Relaxed surfaces of NiPbHg3 (R-3m)

Miller indices refer to the conventional cell with roughly a = 8.7 Å, c = 5.4 Å. A slab's termination, or an adsorbate's site, needn't be the most stable one. Unless it was free, the lattice is the bulk crystal's, which may come from another functional.

A (10-11) slab (12 Hg, 4 Ni and 4 Pb atoms), relaxed in r2SCAN with the first 4 atoms held:
20
Lattice="6.1685 0 0 0 8.6693 0 0 0 23.1963" pbc="T T F"
Pb 1.58 0 11.598
Hg 4.665 0 11.598
Hg 1.58 4.335 11.598
Pb 4.665 4.335 11.598
Pb 2.038 4.335 7.097
Hg 5.344 4.335 7.762
Hg 1.56 2.136 9.211
Hg 1.56 6.533 9.211
Hg 4.586 1.925 9.286
Hg 4.586 6.744 9.286
Ni 3.203 4.335 9.453
Ni 0.111 0 9.589
Ni 6.134 4.335 13.608
Ni 3.042 0 13.744
Hg 1.659 2.41 13.911
Hg 1.659 6.26 13.911
Hg 4.685 2.199 13.986
Hg 4.685 6.471 13.986
Hg 0.901 0 15.434
Pb 4.207 0 16.099

A (10-11) slab with H added as an adsorbate (1 H, 12 Hg, 4 Ni and 4 Pb atoms), relaxed in r2SCAN with the first 12 atoms held:
21
Lattice="6.1685 0 0 0 8.6693 0 0 0 23.1963" pbc="T T F"
Pb 2.038 4.335 5.847
Hg 5.344 4.335 6.511
Hg 4.587 1.925 8.036
Hg 1.562 2.136 7.961
Hg 1.562 6.533 7.961
Hg 4.587 6.744 8.036
Ni 3.203 4.335 8.202
Ni 0.112 0 8.339
Pb 1.58 0 10.348
Hg 4.665 0 10.348
Hg 1.58 4.335 10.348
Pb 4.665 4.335 10.348
Ni 6.14 4.334 12.429
Ni 3.075 -0.001 12.507
Hg 1.684 2.398 12.619
Hg 1.685 6.269 12.62
Hg 4.69 2.18 12.704
Hg 4.691 6.488 12.705
H 5.991 4.332 13.897
Hg 0.923 -0.001 14.166
Pb 4.248 8.668 14.86

A (10-11) slab with H added as an adsorbate (1 H, 12 Hg, 4 Ni and 4 Pb atoms), relaxed in r2SCAN with the first 12 atoms held:
21
Lattice="6.1685 0 0 0 8.6693 0 0 0 23.1963" pbc="T T F"
Pb 2.038 4.335 5.847
Hg 5.344 4.335 6.511
Hg 4.587 1.925 8.036
Hg 1.562 2.136 7.961
Hg 1.562 6.533 7.961
Hg 4.587 6.744 8.036
Ni 3.203 4.335 8.202
Ni 0.112 0 8.339
Pb 1.58 0 10.348
Hg 4.665 0 10.348
Hg 1.58 4.335 10.348
Pb 4.665 4.335 10.348
Ni 6.122 4.371 12.359
Hg 4.587 6.436 12.585
Ni 2.969 8.651 12.581
Hg 4.594 2.329 12.699
Hg 1.604 2.415 12.668
Hg 1.535 6.325 12.662
H 3.621 7.876 13.762
Hg 0.71 0.054 14.203
Pb 4.154 0.735 15.082

A (10-11) slab with CO added as an adsorbate (1 C, 12 Hg, 4 Ni, 1 O and 4 Pb atoms), relaxed in r2SCAN with the first 12 atoms held:
22
Lattice="6.1685 0 0 0 8.6693 0 0 0 23.1963" pbc="T T F"
Pb 2.038 4.335 5.847
Hg 5.344 4.335 6.511
Hg 4.587 1.925 8.036
Hg 1.562 2.136 7.961
Hg 1.562 6.533 7.961
Hg 4.587 6.744 8.036
Ni 3.203 4.335 8.202
Ni 0.112 0 8.339
Pb 1.58 0 10.348
Hg 4.665 0 10.348
Hg 1.58 4.335 10.348
Pb 4.665 4.335 10.348
Ni 3.049 -0.001 12.492
Hg 1.674 2.345 12.506
Hg 1.674 6.325 12.503
Hg 4.662 2.12 12.617
Ni 6.113 4.335 12.554
Hg 4.662 6.549 12.617
Hg 0.928 0 14.171
C 6.078 4.336 14.297
Pb 4.258 0.001 14.845
O 6.054 4.334 15.447
